Relaxed crystal structures

Ca4GeN4 (P21/c), relaxed in r2SCAN:
{"group": "P2_1/c", "cell": {"a": 9.232, "b": 6.027, "c": 11.107, "beta": 116.35}, "sites": [["Ca", "4e", 0.0476, 0.0766, 0.3793], ["Ca", "4e", 0.155, 0.0837, 0.1547], ["Ca", "4e", 0.3533, 0.6561, 0.2303], ["Ca", "4e", 0.4222, 0.2443, 0.4557], ["Ge", "4e", 0.2304, 0.6405, 0.4473], ["N", "4e", 0.0884, 0.7466, 0.5144], ["N", "4e", 0.1643, 0.0845, 0.8135], ["N", "4e", 0.3024, 0.612, 0.8839], ["N", "4e", 0.4036, 0.5188, 0.6096]]}

BaGe7N10 (Pc), relaxed in r2SCAN:
{"group": "Pc", "cell": {"a": 7.249, "b": 7.067, "c": 10.167, "beta": 106.08}, "sites": [["Ba", "2a", 0.0003, 0.0757, 0], ["Ge", "2a", 0.1081, 0.3751, 0.3584], ["Ge", "2a", 0.2908, 0.362, 0.6745], ["Ge", "2a", 0.4154, 0.031, 0.3413], ["Ge", "2a", 0.4735, 0.37, 0.9805], ["Ge", "2a", 0.609, 0.0294, 0.6525], ["Ge", "2a", 0.6627, 0.3805, 0.2844], ["Ge", "2a", 0.849, 0.3922, 0.5951], ["N", "2a", 0.07, 0.3876, 0.5349], ["N", "2a", 0.1936, 0.1448, 0.332], ["N", "2a", 0.25, 0.4097, 0.844], ["N", "2a", 0.3866, 0.1245, 0.6882], ["N", "2a", 0.4596, 0.4621, 0.145], ["N", "2a", 0.5186, 0.1159, 0.9954], ["N", "2a", 0.6434, 0.1266, 0.3077], ["N", "2a", 0.6751, 0.498, 0.9444], ["N", "2a", 0.821, 0.158, 0.6555], ["N", "2a", 0.8787, 0.4156, 0.2258]]}

RaGe7N10 (Pc), relaxed in r2SCAN:
{"group": "Pc", "cell": {"a": 7.272, "b": 7.062, "c": 10.178, "beta": 106.1}, "sites": [["Ra", "2a", -0.0036, 0.0977, -0.0042], ["Ge", "2a", 0.108, 0.375, 0.3592], ["Ge", "2a", 0.2905, 0.3626, 0.6745], ["Ge", "2a", 0.4147, 0.0316, 0.3407], ["Ge", "2a", 0.4738, 0.3704, 0.9804], ["Ge", "2a", 0.6072, 0.0301, 0.652], ["Ge", "2a", 0.6628, 0.3809, 0.2843], ["Ge", "2a", 0.849, 0.3916, 0.5953], ["N", "2a", 0.0702, 0.3939, 0.5356], ["N", "2a", 0.1944, 0.1461, 0.3316], ["N", "2a", 0.2505, 0.41, 0.8442], ["N", "2a", 0.3863, 0.1251, 0.6885], ["N", "2a", 0.4604, 0.463, 0.1448], ["N", "2a", 0.5181, 0.1156, 0.995], ["N", "2a", 0.6414, 0.127, 0.3067], ["N", "2a", 0.6762, 0.4967, 0.9445], ["N", "2a", 0.8193, 0.1592, 0.6576], ["N", "2a", 0.8789, 0.4161, 0.2266]]}
